Relaxed point defects in Ho2LuNi2 (C2/m)

Each is one defect in a periodic cell, named by the atoms that it adds and removes. Nearby atoms may have rearranged, and its site needn't be the most stable one. Unless it was free, the lattice is the bulk crystal's, which may come from another functional.

One interstitial H atom (HHo8Lu4Ni8), relaxed in r2SCAN with the lattice free:
21
Lattice="6.5479 -1.8001 0.1257 17.0324 -1.805 9.4715 17.0378 -8.9856 9.4691" pbc="T T T"
Lu 7.479 -1.758 3.459
Lu 16.042 -5.391 6.086
Ho 12.585 -5.396 6.38
Ho 12.596 -1.812 6.366
Ni 14.427 -7.193 7.33
Ni 14.424 -3.604 7.364
Ni 16.948 -7.184 8.082
Ni 16.933 -3.614 8.144
Ho 18.787 -9.009 9.473
Ho 18.786 -5.386 9.485
Ho 21.874 -7.204 9.584
Ho 21.877 -3.608 9.598
Ni 23.708 -8.999 10.769
Ni 23.664 -5.404 10.959
Ni 26.215 -9.015 11.661
Ni 26.188 -5.382 11.763
Ho 28.074 -10.791 12.71
Ho 27.976 -7.207 12.697
Lu 24.511 -7.237 12.933
H 30.05 -10.792 13.753
Lu 33.113 -10.805 15.608
